Relaxed point defects in BaAgSmSrO5 (Pmc21)

Each is one defect in a periodic cell, named by the atoms that it adds and removes. Nearby atoms may have rearranged, and its site needn't be the most stable one. Unless it was free, the lattice is the bulk crystal's, which may come from another functional.

O in place of one Sr atom (Ag8Ba8O41Sm8Sr7, charge -3, atomic moments summing to 0.9 μB), loosely relaxed in r2SCAN:
72
Lattice="-5.9557 6.8119 6.7763 -5.9557 6.8119 -6.7763 -5.9557 -6.8119 6.7763" pbc="T T T"
O -7.419 6.136 -4.349
Ag -5.956 5.228 -3.385
O -4.524 4.22 -2.477
O -7.364 4.302 -2.377
Sm -8.908 6.337 -2.267
Sr -2.979 2.825 -1.199
Sr -8.927 9.661 -1.21
Sr -8.889 2.903 -1.109
O -10.467 7.413 -0.901
O -7.401 7.467 -0.925
O -8.911 5.322 -0.094
Ag -5.918 1.592 -0.034
Ba -6.133 5.015 0.097
Ba -11.581 4.988 0.156
O -10.439 2.441 0.872
O -10.476 9.393 0.925
O -7.351 2.489 0.965
O -4.529 2.524 0.984
Sm -2.971 0.478 1.115
Sm -8.894 0.562 1.225
Sm -8.926 7.28 1.202
O -13.346 6.021 2.197
O -4.528 -0.72 2.388
O -10.489 -0.626 2.427
O -7.397 -0.769 2.465
O -7.299 6.261 2.47
O -10.635 6.481 2.52
O -9.586 3.987 3.196
Ba -6.079 1.836 3.328
Ba -11.49 2.014 3.268
O -8.847 8.427 3.346
Ag -5.93 -1.646 3.44
O -8.795 1.321 3.411
O -3.077 1.551 3.381
Ag -5.894 5.222 3.414
Ag -11.991 5.321 3.445
O -14.712 8.361 3.369
Ba -11.908 8.636 3.361
O -13.436 4.313 4.321
O -4.447 4.276 4.328
O -4.464 -2.544 4.388
Sm -8.968 6.089 4.408
O -7.33 -2.563 4.476
Sm -8.926 -0.605 4.62
O -7.15 4.281 4.569
Sm -14.896 6.307 4.552
O -10.803 4.613 4.847
Sr -8.938 2.943 5.424
O -10.468 0.806 5.672
O -16.474 7.447 5.687
O -13.323 7.429 5.821
O -7.445 7.425 5.806
O -10.38 7.501 5.797
O -7.403 0.592 5.883
Ag -5.967 -5.245 6.707
Ag -11.899 1.645 6.735
O -9.182 -1.539 6.771
Ag -5.954 1.61 6.759
Ba -5.963 5.064 6.783
O -8.863 5.215 6.773
O -14.887 5.28 6.797
Ba -12.066 5.084 6.916
O -7.357 -4.295 7.742
O -13.332 2.554 7.744
O -7.369 2.581 7.71
O -10.469 2.505 7.784
Sm -8.92 0.523 7.906
Sr -8.92 -2.901 8.945
Sr -14.904 3.925 8.974
Sr -8.924 3.915 8.969
O -10.449 -0.557 9.255
Ba -11.992 1.724 10.14

O in place of one Sm atom (Ag8Ba8O41Sm7Sr8, charge -1, atomic moments summing to 1.7 μB), loosely relaxed in r2SCAN:
72
Lattice="-5.9557 6.8119 6.7763 -5.9557 6.8119 -6.7763 -5.9557 -6.8119 6.7763" pbc="T T T"
O -7.388 6.169 -4.293
Ag -5.933 5.156 -3.413
O -4.484 4.179 -2.484
O -7.351 4.219 -2.423
Sm -8.933 6.322 -2.29
Sr -8.934 2.929 -1.109
Sr -2.977 2.924 -1.053
Sr -8.934 9.705 -1.147
O -10.461 7.479 -0.976
O -7.404 7.479 -0.976
O -8.934 5.252 -0.122
Ba -5.959 5.054 -0.03
Ag -11.888 8.42 0.03
Ag -11.889 1.691 0.064
Ag -5.977 1.691 0.063
O -10.423 2.608 1.038
O -7.444 2.607 1.037
O -4.551 2.637 1.032
Sm -8.932 7.164 1.045
Sm -2.977 0.49 1.12
O -10.434 9.253 1.079
Sm -8.934 0.593 1.21
O -10.616 6.099 2.173
O -7.251 6.1 2.174
Sr -8.933 4.063 2.397
O -10.463 -0.612 2.482
O -7.403 -0.613 2.48
O -4.522 -0.643 2.483
O -13.385 6.216 2.488
Ag -11.937 5.167 3.34
Ag -5.93 5.167 3.34
Ag -5.977 -1.655 3.363
O -8.933 1.541 3.426
O -2.978 1.585 3.383
Ba -11.895 1.746 3.393
Ba -5.972 1.747 3.393
O -8.925 8.295 3.439
O -14.888 8.41 3.418
Ba -12.039 8.506 3.41
O -8.941 7.168 4.062
O -7.426 -2.632 4.291
O -10.644 4.042 4.303
O -7.223 4.042 4.303
O -4.56 -2.592 4.353
O -13.364 4.338 4.423
O -4.503 4.336 4.423
Sm -8.933 -0.487 4.559
Sm -14.89 6.31 4.63
Sr -8.934 2.971 5.591
O -10.483 0.657 5.848
O -7.383 0.656 5.847
O -16.437 7.516 5.852
O -13.341 7.514 5.851
O -10.48 7.527 5.977
O -7.386 7.526 5.978
Ba -11.722 5.153 6.641
Ba -6.141 5.153 6.64
Ba -5.954 -1.758 6.746
O -8.934 -1.557 6.775
Ag -11.934 1.608 6.807
O -14.888 5.286 6.796
O -8.933 5.148 6.979
O -7.361 -4.175 7.809
O -10.502 2.523 7.797
O -7.365 2.522 7.796
Sm -8.933 0.516 7.93
O -13.389 2.443 7.854
Sr -14.89 4.048 8.878
Sr -8.934 -2.861 9.049
Sr -8.934 3.887 9.051
O -10.437 -0.595 9.266
Ba -11.781 1.693 10.189

O in place of one Sm atom (Ag8Ba8O41Sm7Sr8, charge -3), loosely relaxed in r2SCAN:
72
Lattice="-5.9557 6.8119 6.7763 -5.9557 6.8119 -6.7763 -5.9557 -6.8119 6.7763" pbc="T T T"
O -7.387 6.15 -4.239
Ag -5.927 5.128 -3.384
O -7.342 4.164 -2.407
O -4.476 4.178 -2.445
Sm -8.919 6.318 -2.199
Sr -2.982 2.621 -1.315
Sr -8.947 2.914 -1.082
Sr -8.934 9.666 -1.144
O -7.351 7.528 -1.033
O -10.46 7.457 -0.932
O -8.851 5.257 -0.094
Ba -6.004 5.038 -0.003
Ag -11.888 8.403 0.044
Ag -11.908 1.633 0.057
Ag -5.995 1.643 0.105
O -10.428 2.534 1.031
O -7.464 2.586 1.04
O -4.587 2.635 1.033
O -10.445 9.286 1.047
Sm -2.979 0.419 1.128
Sm -8.936 0.565 1.226
Sm -9.014 7.2 1.32
O -10.65 5.812 2.043
O -7.268 5.987 2.176
O -7.359 -0.646 2.402
Sr -8.941 3.991 2.394
O -4.48 -0.691 2.523
O -13.367 6.216 2.538
O -10.46 -0.602 2.556
O -8.34 8.67 3.1
Ag -5.969 -1.655 3.383
O -8.911 1.495 3.449
O -3.008 1.567 3.399
Ba -11.918 1.695 3.394
Ba -5.962 1.714 3.414
Ag -11.951 5.105 3.358
Ag -5.931 5.128 3.358
O -14.887 8.385 3.433
O -9.525 7.885 3.521
Ba -12.082 8.499 3.455
O -10.674 3.927 4.305
O -7.207 3.961 4.306
O -4.579 -2.617 4.397
O -7.443 -2.489 4.385
O -4.499 4.298 4.42
O -13.396 4.349 4.464
Sm -8.936 -0.558 4.606
Sm -14.9 6.283 4.636
Sr -8.924 2.946 5.619
O -16.474 7.543 5.763
O -10.464 0.542 5.925
O -7.384 0.655 5.851
O -13.366 7.484 5.879
O -7.395 7.435 5.987
O -10.503 7.423 6.095
Ba -6.164 5.111 6.636
Ba -6.034 -1.82 6.728
Ba -11.717 5.085 6.671
O -8.864 -1.574 6.827
Ag -11.887 1.642 6.759
O -15.035 5.337 6.802
O -8.9 5.09 7.007
O -13.239 2.798 7.567
O -7.369 -4.251 7.82
O -10.441 2.478 7.801
O -7.367 2.486 7.824
Sm -8.921 0.476 7.948
Sr -14.873 4.043 8.874
Sr -8.943 -2.908 9.007
Sr -8.925 3.88 9.081
O -10.447 -0.622 9.281
Ba -11.728 1.667 10.176

O in place of one Sm atom (Ag8Ba8O41Sm7Sr8, charge -2, atomic moments summing to 0.9 μB), loosely relaxed in r2SCAN:
72
Lattice="-5.9557 6.8119 6.7763 -5.9557 6.8119 -6.7763 -5.9557 -6.8119 6.7763" pbc="T T T"
O -7.383 6.157 -4.257
Ag -5.931 5.131 -3.395
O -8.924 8.379 -3.356
O -4.483 4.175 -2.461
O -7.349 4.187 -2.406
Sm -8.929 6.317 -2.256
Sr -2.98 2.802 -1.154
Sr -8.941 2.919 -1.08
Sr -8.933 9.669 -1.122
O -10.486 7.434 -0.967
O -7.433 7.476 -0.893
O -8.923 5.236 -0.108
Ag -11.907 1.645 0.049
Ba -5.964 5.028 -0.009
Ag -11.885 8.392 0.049
Ag -5.982 1.64 0.083
O -10.437 2.543 1.044
O -7.445 2.581 1.04
O -4.555 2.602 1.027
Sm -2.972 0.413 1.076
O -10.408 9.222 1.067
Sm -8.94 0.567 1.216
Sm -8.965 7.115 1.158
O -10.626 5.882 2.102
O -7.284 6.007 2.191
O -7.373 -0.63 2.426
Sr -8.942 3.981 2.417
O -4.493 -0.669 2.5
O -10.462 -0.623 2.516
O -13.377 6.181 2.501
Ag -11.949 5.102 3.35
Ag -5.936 5.126 3.349
O -8.326 8.563 3.269
Ag -5.97 -1.649 3.373
O -8.924 1.505 3.441
Ba -11.92 1.698 3.387
Ba -5.959 1.714 3.399
O -14.884 8.38 3.43
O -9.523 8.029 3.516
Ba -12.146 8.493 3.451
O -10.671 3.951 4.312
O -7.209 3.976 4.308
O -4.569 -2.618 4.367
O -7.435 -2.501 4.369
O -4.499 4.298 4.417
O -13.39 4.332 4.459
Sm -8.938 -0.532 4.58
Sm -14.897 6.265 4.643
Sr -8.921 2.957 5.62
O -16.451 7.524 5.804
O -10.509 0.54 5.884
O -7.407 0.645 5.884
O -13.361 7.479 5.874
O -7.394 7.484 5.941
O -10.494 7.451 6.02
Ba -6.169 5.125 6.631
Ba -5.998 -1.806 6.739
Ba -11.722 5.093 6.658
O -8.923 -1.609 6.801
Ag -11.908 1.622 6.788
O -15.002 5.298 6.803
O -8.907 5.107 6.997
O -13.251 2.724 7.689
O -7.374 -4.235 7.801
O -10.426 2.466 7.774
O -7.344 2.501 7.831
Sm -8.921 0.46 7.932
Sr -14.878 4.043 8.882
Sr -8.934 -2.917 9.039
Sr -8.92 3.888 9.059
O -10.45 -0.629 9.265
Ba -11.667 1.688 10.184

Ag in place of one O atom (Ag9Ba8O39Sm8Sr8, charge +1), loosely relaxed in r2SCAN:
72
Lattice="-5.9557 6.8119 6.7763 -5.9557 6.8119 -6.7763 -5.9557 -6.8119 6.7763" pbc="T T T"
O -7.406 6.211 -4.216
O -8.884 8.376 -3.402
Ag -5.986 5.208 -3.31
O -4.559 4.197 -2.412
O -7.432 4.326 -2.282
Sm -9.002 6.361 -2.204
O -10.584 7.65 -1.267
Sr -3.025 2.814 -1.196
Sr -8.982 9.657 -1.177
Sr -8.967 2.877 -1.132
O -7.336 7.472 -0.963
Ba -5.722 5.029 0.037
Ba -11.869 11.825 0.028
Ag -5.951 1.627 0.057
O -9.401 5.541 0.283
O -7.414 2.623 0.925
O -10.482 9.435 0.861
O -10.51 2.458 1.041
O -4.535 2.607 1.007
Sm -8.948 0.539 1.206
Sm -2.992 0.533 1.234
Sm -8.471 7.446 1.165
Ag -10.871 6.618 1.78
O -13.118 6.125 2.141
Sr -8.931 3.874 2.277
O -7.309 6.125 2.421
O -10.491 -0.649 2.515
O -7.39 -0.632 2.452
O -4.499 -0.643 2.514
O -9.475 7.942 3.179
Ag -5.971 -1.67 3.345
O -8.898 1.553 3.395
Ba -11.939 1.717 3.377
Ba -5.982 1.753 3.371
Ag -11.851 5.038 3.425
Ag -5.901 5.181 3.411
O -14.834 8.351 3.418
Ba -12.126 8.709 3.54
O -7.452 -2.647 4.235
O -4.545 -2.626 4.326
O -10.266 4.306 4.44
O -7.328 4.253 4.386
O -4.526 4.283 4.435
Sm -8.931 -0.518 4.524
O -13.541 4.338 4.519
Sm -14.872 6.218 4.661
Sm -8.887 6.186 4.713
Sr -8.863 2.824 5.634
O -7.346 7.61 5.576
O -10.439 0.614 5.838
O -16.411 7.511 5.79
O -7.415 0.594 5.854
O -13.34 7.466 5.881
O -10.424 7.407 6.013
Ba -6.228 -1.978 6.579
Ag -5.966 -5.229 6.746
O -8.967 -1.652 6.719
Ag -5.954 1.621 6.728
Ba -12.003 5.068 6.708
Ag -11.821 1.657 6.751
O -14.958 5.309 6.866
O -8.719 5.294 6.859
O -7.428 -4.338 7.716
O -10.379 2.522 7.746
O -7.342 2.503 7.828
O -13.207 2.668 7.769
Sm -8.829 0.473 7.962
Sr -14.95 3.967 8.937
Sr -8.901 3.978 8.977
Sr -8.868 -2.908 9.065
O -10.383 -0.696 9.234
Ba -11.621 1.734 10.173

Ag in place of one O atom (Ag9Ba8O39Sm8Sr8, charge +3), loosely relaxed in r2SCAN:
72
Lattice="-5.9557 6.8119 6.7763 -5.9557 6.8119 -6.7763 -5.9557 -6.8119 6.7763" pbc="T T T"
O -7.433 6.033 -4.419
Ag -5.964 5.175 -3.388
O -7.35 4.238 -2.353
O -4.516 4.29 -2.383
Sm -8.895 6.224 -2.154
Sr -9.008 9.63 -1.239
Sr -8.918 2.859 -1.114
Sr -2.952 2.915 -1.131
O -10.449 7.431 -0.944
O -7.347 7.445 -0.935
Ag -5.916 1.521 0.024
Ba -11.892 5.05 -0.02
Ba -5.92 5.054 -0.011
O -8.907 5.242 0.004
Ba -11.754 11.857 -0.004
O -10.49 2.534 0.981
O -7.35 2.504 0.971
O -4.516 2.53 0.992
O -10.493 9.308 0.988
Sm -8.915 7.329 1.101
Sm -8.986 0.549 1.207
Sm -2.924 0.719 1.362
O -4.432 -0.887 2.142
Sr -8.914 3.963 2.185
O -7.403 -0.676 2.411
O -7.377 6.241 2.434
O -10.499 -0.633 2.467
O -13.3 6.162 2.453
O -10.427 6.177 2.487
Ag -5.904 -1.644 3.301
O -8.938 1.557 3.333
Ba -5.974 1.751 3.342
O -3.024 1.52 3.423
Ba -11.86 1.753 3.403
Ag -5.968 5.228 3.388
Ba -11.916 8.527 3.359
O -8.924 8.458 3.403
Ag -11.87 5.219 3.471
O -4.552 4.259 4.328
O -7.327 -2.508 4.373
O -4.488 -2.519 4.364
O -13.371 4.271 4.352
O -7.423 4.363 4.414
Sm -8.863 6.481 4.359
Sm -8.91 -0.573 4.548
Sm -14.947 6.337 4.512
O -10.392 4.395 4.569
Sr -8.84 2.669 5.422
O -7.362 0.617 5.775
O -13.368 7.42 5.846
O -16.471 7.484 5.798
O -10.422 0.652 5.856
O -10.355 7.265 5.999
O -7.463 7.33 5.997
Ag -11.87 1.673 6.749
Ag -5.982 -5.224 6.805
O -8.899 -1.569 6.769
Ag -5.949 1.592 6.751
Ba -12.572 4.998 6.804
Ag -9.786 5.045 6.794
O -15.057 5.222 6.78
O -10.419 2.737 7.62
O -13.359 2.539 7.731
O -7.398 2.544 7.69
O -7.359 -4.248 7.824
Sm -8.901 0.474 7.898
Sr -8.924 -2.811 8.99
Sr -14.959 3.876 9.048
O -10.467 -0.631 9.21
Sr -8.84 3.732 9.211
Ba -11.863 1.792 10.112
O -8.941 1.541 10.159

Ag in place of one O atom (Ag9Ba8O39Sm8Sr8, charge +2, atomic moments summing to 0.9 μB), loosely relaxed in r2SCAN:
72
Lattice="-5.9557 6.8119 6.7763 -5.9557 6.8119 -6.7763 -5.9557 -6.8119 6.7763" pbc="T T T"
O -7.454 6.072 -4.371
Ag -5.966 5.173 -3.392
O -7.338 4.218 -2.358
O -4.509 4.285 -2.403
Sm -8.885 6.216 -2.145
Sr -9.024 9.618 -1.232
Sr -8.921 2.855 -1.116
Sr -2.955 2.91 -1.144
O -7.356 7.496 -1.021
O -10.455 7.386 -0.893
Ag -5.929 1.565 0.019
Ba -11.907 5.069 0.029
Ba -5.922 5.05 -0.013
O -8.842 5.231 -0.011
Ba -11.751 11.859 -0.017
O -10.494 2.546 0.971
O -7.377 2.491 1.004
O -4.538 2.577 1
O -10.505 9.321 0.992
Sm -8.911 7.337 1.104
Sm -8.986 0.547 1.204
Sm -2.956 0.743 1.36
O -4.426 -0.952 2.035
Sr -8.925 3.979 2.199
O -7.401 -0.676 2.4
O -10.511 -0.638 2.447
O -13.379 6.208 2.441
O -10.342 6.185 2.435
O -7.353 6.245 2.428
Ag -5.898 -1.652 3.271
O -8.969 1.558 3.339
O -3.161 1.487 3.416
Ba -11.876 1.762 3.411
Ba -5.99 1.791 3.356
Ag -5.96 5.221 3.386
O -14.908 8.368 3.423
Ba -11.912 8.467 3.36
O -8.883 8.478 3.39
Ag -11.848 5.188 3.488
O -4.559 4.251 4.336
Sm -8.861 6.48 4.34
O -7.311 -2.482 4.383
O -4.479 -2.496 4.36
O -13.428 4.181 4.366
O -7.402 4.337 4.403
Sm -14.92 6.316 4.5
Sm -8.915 -0.58 4.554
O -10.244 4.484 4.756
Sr -8.841 2.653 5.452
O -10.453 0.634 5.815
O -7.353 0.604 5.769
O -13.362 7.428 5.848
O -16.476 7.484 5.795
O -10.359 7.421 5.925
O -7.463 7.308 6.016
Ag -11.882 1.635 6.75
Ba -12.542 4.981 6.735
Ag -5.987 -5.23 6.81
O -8.912 -1.575 6.751
Ag -5.953 1.591 6.757
Ag -9.728 5.091 6.802
O -15.049 5.231 6.78
O -13.35 2.536 7.729
O -10.434 2.568 7.727
O -7.404 2.569 7.668
O -7.37 -4.26 7.836
Sm -8.917 0.486 7.914
Sr -8.911 -2.789 8.998
Sr -14.947 3.882 9.029
O -10.465 -0.632 9.215
Sr -8.839 3.722 9.204
Ba -11.843 1.772 10.103

Ag in place of one Sr atom (Ag9Ba8O40Sm8Sr7, charge +1), loosely relaxed in r2SCAN:
72
Lattice="-5.9557 6.8119 6.7763 -5.9557 6.8119 -6.7763 -5.9557 -6.8119 6.7763" pbc="T T T"
O -7.382 6.174 -4.363
Ag -5.954 5.247 -3.353
O -4.546 4.273 -2.377
O -7.417 4.359 -2.362
Sm -8.934 6.414 -2.349
Sr -2.978 2.844 -1.192
Sr -8.933 2.862 -1.195
Sr -8.935 9.697 -1.156
O -10.423 7.318 -0.843
O -7.442 7.318 -0.844
Ag -5.945 1.587 -0.038
Ba -11.853 5.021 0.045
Ba -6.011 5.02 0.043
O -8.929 4.995 0.517
O -10.446 2.499 0.933
O -7.421 2.496 0.931
O -4.53 2.539 0.945
O -10.489 9.329 0.978
Sm -8.934 0.452 1.1
Sm -2.976 0.496 1.113
Sm -8.934 7.308 1.247
Ag -8.933 3.64 2.086
O -4.526 -0.638 2.416
O -13.377 6.156 2.417
O -10.433 -0.57 2.537
O -7.431 -0.57 2.534
O -10.558 6.345 2.544
O -7.304 6.356 2.544
O -8.934 1.923 3.223
Ba -11.841 1.82 3.323
Ba -6.027 1.82 3.323
Ba -11.902 8.588 3.348
Ag -5.956 -1.565 3.424
O -2.975 1.572 3.376
Ag -11.935 5.229 3.387
Ag -5.933 5.23 3.383
O -8.939 8.419 3.389
O -13.346 4.246 4.345
O -4.526 4.244 4.344
O -10.502 4.301 4.345
O -7.373 4.297 4.326
O -7.365 -2.54 4.397
O -4.495 -2.454 4.416
Sm -14.888 6.281 4.529
Sm -8.935 6.256 4.462
Sm -8.933 -0.613 4.663
Sr -8.934 2.923 5.567
O -10.471 0.714 5.714
O -7.393 0.712 5.712
O -16.428 7.41 5.815
O -13.347 7.409 5.811
O -10.443 7.389 5.858
O -7.419 7.391 5.852
Ag -5.964 -5.223 6.737
Ag -5.94 1.579 6.75
Ba -11.877 5.039 6.745
Ba -5.993 5.039 6.742
O -8.932 -1.547 6.753
Ag -11.926 1.579 6.751
O -14.889 5.217 6.785
O -8.928 5.213 6.763
O -7.381 -4.273 7.719
O -10.495 2.535 7.715
O -7.372 2.534 7.712
O -13.336 2.516 7.754
Sm -8.933 0.541 7.95
Sr -8.933 -2.897 8.971
Sr -14.89 3.926 8.984
Sr -8.933 3.924 8.98
O -10.442 -0.656 9.196
O -8.934 1.582 10.136
Ba -11.915 1.78 10.126

Ba in place of one O atom (Ag8Ba9O39Sm8Sr8, charge +2), loosely relaxed in r2SCAN:
72
Lattice="-5.9557 6.8119 6.7763 -5.9557 6.8119 -6.7763 -5.9557 -6.8119 6.7763" pbc="T T T"
O -7.522 5.952 -4.506
Ag -6.001 5.164 -3.422
O -8.941 8.374 -3.303
O -4.535 4.276 -2.4
O -7.378 4.251 -2.313
Sm -8.927 6.216 -2.16
Sr -8.956 9.655 -1.216
Sr -2.978 2.916 -1.116
Sr -8.934 2.847 -1.033
O -7.38 7.438 -0.953
O -10.472 7.44 -0.944
Ag -5.914 1.556 0.014
Ba -5.941 5.055 -0.007
O -8.929 5.253 0.001
Ba -11.577 11.86 -0.006
O -10.481 2.536 0.996
O -7.386 2.535 1.003
O -4.507 2.597 1.028
Sm -8.927 7.357 1.031
O -10.508 9.364 0.968
Sm -8.951 0.539 1.171
Sm -2.957 0.888 1.432
O -4.41 -0.848 2.233
Sr -8.935 3.997 2.19
O -10.511 -0.67 2.398
O -7.389 -0.691 2.39
O -13.332 6.208 2.405
O -10.427 6.243 2.432
O -7.41 6.258 2.411
Ag -5.912 -1.647 3.34
O -8.931 1.485 3.281
Ba -5.984 1.741 3.326
Ba -11.924 8.535 3.334
Ba -11.86 1.76 3.368
Ag -11.873 5.222 3.429
Ag -5.998 5.232 3.418
O -14.9 8.32 3.417
O -8.922 8.524 3.368
Sm -8.912 6.563 4.222
O -7.366 -2.544 4.381
O -4.51 -2.549 4.438
O -13.378 4.283 4.361
O -4.535 4.268 4.358
Sm -8.929 -0.651 4.525
O -10.371 4.374 4.543
O -7.509 4.413 4.513
Sm -14.909 6.311 4.517
Sr -8.89 2.494 5.292
O -10.442 0.613 5.79
O -7.391 0.586 5.777
O -16.448 7.422 5.824
O -13.372 7.419 5.837
O -10.332 7.23 6.02
O -7.556 7.244 6.054
Ag -5.988 1.64 6.731
Ag -11.871 1.658 6.732
Ag -6.006 -5.247 6.801
Ba -5.966 -1.759 6.768
O -8.933 -1.57 6.751
Ba -12.376 5.04 6.769
Ba -9.082 4.999 6.823
O -14.927 5.204 6.778
O -10.384 2.707 7.618
O -7.484 2.665 7.609
O -13.338 2.563 7.729
O -7.39 -4.197 7.819
Sm -8.93 0.483 7.87
Sr -8.933 -2.728 9.007
Sr -14.908 3.905 9.017
O -10.486 -0.617 9.188
Sr -8.895 3.634 9.414
Ba -11.878 1.77 10.095

Ba in place of one O atom (Ag8Ba9O39Sm8Sr8, charge +4), loosely relaxed in r2SCAN:
72
Lattice="-5.9557 6.8119 6.7763 -5.9557 6.8119 -6.7763 -5.9557 -6.8119 6.7763" pbc="T T T"
O -7.505 5.96 -4.492
Ag -5.998 5.165 -3.421
O -8.931 8.389 -3.313
O -4.542 4.285 -2.412
O -7.364 4.264 -2.314
Sm -8.921 6.226 -2.147
Sr -8.969 9.667 -1.227
Sr -2.973 2.931 -1.126
Sr -8.933 2.859 -1.046
O -10.473 7.458 -0.938
O -7.361 7.455 -0.939
Ag -5.914 1.543 0.021
Ba -5.937 5.058 -0.008
O -8.929 5.254 0
Ba -11.616 11.853 0
O -10.503 2.522 0.978
O -7.347 2.517 0.979
O -4.524 2.567 1.006
Sm -8.927 7.351 1.046
O -10.52 9.353 0.966
Sm -8.962 0.522 1.181
Sm -2.932 0.863 1.448
O -4.438 -0.822 2.233
Sr -8.928 3.983 2.17
O -10.521 -0.672 2.409
O -7.387 -0.704 2.398
O -13.305 6.177 2.431
O -7.395 6.244 2.415
O -10.441 6.217 2.455
Ag -5.912 -1.646 3.33
O -8.923 1.485 3.273
Ba -5.961 1.727 3.333
Ba -11.905 8.54 3.349
Ba -11.857 1.765 3.39
Ag -11.871 5.227 3.436
Ag -5.999 5.239 3.417
O -14.891 8.305 3.421
O -8.917 8.508 3.351
Sm -8.889 6.579 4.245
O -13.352 4.293 4.344
O -4.567 4.27 4.345
O -7.344 -2.532 4.367
O -4.511 -2.529 4.413
Sm -8.926 -0.64 4.532
O -10.412 4.363 4.521
O -7.49 4.429 4.491
Sm -14.923 6.319 4.532
Sr -8.856 2.506 5.269
O -10.44 0.634 5.814
O -7.382 0.588 5.788
O -16.477 7.443 5.831
O -13.351 7.434 5.852
O -10.375 7.256 5.99
O -7.523 7.293 6.04
Ag -5.987 1.636 6.734
Ag -11.869 1.662 6.738
Ag -6.003 -5.244 6.81
Ba -5.959 -1.754 6.763
O -8.931 -1.569 6.756
Ba -12.426 5.032 6.778
Ba -9.194 4.976 6.833
O -14.946 5.216 6.759
O -7.474 2.648 7.607
O -10.405 2.698 7.633
O -13.33 2.555 7.718
O -7.362 -4.207 7.813
Sm -8.923 0.472 7.878
Sr -8.934 -2.752 8.992
Sr -14.92 3.896 9.007
O -10.493 -0.64 9.212
Sr -8.862 3.616 9.411
Ba -11.878 1.786 10.103

Ba in place of one O atom (Ag8Ba9O39Sm8Sr8, charge +3, atomic moments summing to 0.9 μB), loosely relaxed in r2SCAN:
72
Lattice="-5.9557 6.8119 6.7763 -5.9557 6.8119 -6.7763 -5.9557 -6.8119 6.7763" pbc="T T T"
O -7.513 5.954 -4.502
Ag -6.001 5.164 -3.425
O -8.937 8.375 -3.303
O -4.543 4.284 -2.406
O -7.374 4.26 -2.319
Sm -8.927 6.225 -2.154
Sr -8.956 9.664 -1.222
Sr -2.977 2.924 -1.121
Sr -8.934 2.852 -1.039
O -10.477 7.449 -0.936
O -7.372 7.448 -0.943
Ag -5.913 1.551 0.02
Ba -5.941 5.053 -0.006
O -8.929 5.256 0
Ba -11.581 11.858 -0.007
O -10.492 2.528 0.987
O -7.374 2.526 0.994
O -4.513 2.589 1.021
Sm -8.93 7.353 1.039
O -10.516 9.359 0.966
Sm -8.951 0.53 1.171
Sm -2.954 0.88 1.439
O -4.423 -0.842 2.239
Sr -8.934 3.99 2.18
O -10.516 -0.676 2.4
O -7.381 -0.696 2.395
O -13.323 6.195 2.419
O -10.436 6.236 2.438
O -7.404 6.25 2.416
Ag -5.912 -1.647 3.338
O -8.933 1.48 3.278
Ba -5.978 1.743 3.331
Ba -11.923 8.54 3.341
Ba -11.862 1.765 3.37
Ag -11.872 5.226 3.431
Ag -5.999 5.235 3.418
O -14.897 8.313 3.42
O -8.92 8.52 3.362
Sm -8.91 6.573 4.23
O -4.549 4.269 4.349
O -7.356 -2.534 4.373
O -4.516 -2.539 4.43
O -13.361 4.283 4.353
Sm -8.93 -0.644 4.529
O -10.385 4.374 4.53
O -7.497 4.412 4.501
Sm -14.909 6.312 4.527
Sr -8.888 2.5 5.28
O -10.449 0.62 5.8
O -7.388 0.593 5.783
O -16.458 7.43 5.828
O -13.361 7.426 5.841
O -10.343 7.238 6.017
O -7.543 7.257 6.048
Ag -5.99 1.64 6.733
Ag -11.871 1.658 6.733
Ag -6.006 -5.25 6.804
Ba -5.964 -1.758 6.769
O -8.931 -1.567 6.751
Ba -12.38 5.041 6.768
Ba -9.09 4.993 6.824
O -14.928 5.206 6.771
O -10.395 2.695 7.621
O -7.478 2.658 7.61
O -13.328 2.558 7.724
O -7.382 -4.204 7.814
Sm -8.93 0.478 7.878
Sr -8.933 -2.737 9.001
Sr -14.908 3.901 9.009
O -10.493 -0.627 9.2
Sr -8.894 3.624 9.412
Ba -11.882 1.77 10.102

Sr in place of one O atom (Ag8Ba8O39Sm8Sr9, charge +2), loosely relaxed in r2SCAN:
72
Lattice="-5.9557 6.8119 6.7763 -5.9557 6.8119 -6.7763 -5.9557 -6.8119 6.7763" pbc="T T T"
O -7.456 6 -4.577
Ag -6.007 5.165 -3.473
O -7.427 4.31 -2.422
O -4.569 4.373 -2.394
Sm -8.989 6.221 -2.178
Sr -8.977 2.916 -1.186
Sr -3.022 2.945 -1.172
Sr -8.881 9.714 -1.201
O -10.459 7.525 -1.027
O -7.509 7.427 -0.933
Ba -5.959 5.055 -0.072
O -9.045 5.234 -0.05
Ag -5.973 1.68 0
Ba -11.616 11.974 -0.019
Ag -11.82 8.339 0.106
O -10.523 2.536 0.972
O -7.419 2.53 1.02
O -4.539 2.58 1.001
O -10.418 9.348 0.996
Sm -3.044 0.539 1.138
Sm -8.977 0.562 1.151
Sm -8.945 7.353 1.162
Sr -8.923 4.004 2.1
O -4.582 -0.666 2.334
O -7.252 6.314 2.254
O -10.512 -0.637 2.369
O -7.462 -0.481 2.521
O -13.506 6.179 2.567
O -10.302 6.153 2.555
Ba -12.236 1.508 3.125
O -3.003 1.52 3.284
Ba -5.736 1.768 3.295
Ag -5.912 5.304 3.278
Ag -6.018 -1.536 3.4
Ag -11.753 5.048 3.44
Ba -11.941 8.461 3.414
O -8.889 8.476 3.44
O -9.158 1.864 3.736
O -7.441 4.514 4.137
O -4.596 -2.518 4.33
O -4.537 4.292 4.321
O -7.427 -2.436 4.41
Sm -14.904 6.45 4.444
Sm -8.907 6.43 4.486
Sm -8.995 -0.435 4.626
O -12.811 3.743 4.606
Sr -10.619 3.075 5.279
Sr -7.954 2.945 5.616
O -13.378 7.524 5.842
O -10.623 0.557 5.9
O -7.33 0.563 5.931
O -7.423 7.341 5.932
O -16.441 7.473 5.851
O -10.465 7.5 5.886
O -9.359 4.839 6.282
Ag -5.995 -5.19 6.744
Ba -6.009 -1.778 6.796
O -8.962 -1.557 6.759
O -14.876 5.31 6.764
Ag -12.057 1.45 6.937
Ba -12.167 5.276 6.923
O -7.457 -4.281 7.697
O -10.584 2.454 7.788
O -13.414 2.557 7.805
Sm -8.927 0.525 7.94
O -7.277 2.458 7.924
Sr -8.906 -2.786 8.943
Sr -9.011 3.884 8.934
Sr -14.916 3.934 9.075
O -10.395 -0.583 9.225
Ba -11.925 1.841 10.149
O -9.012 1.667 10.205
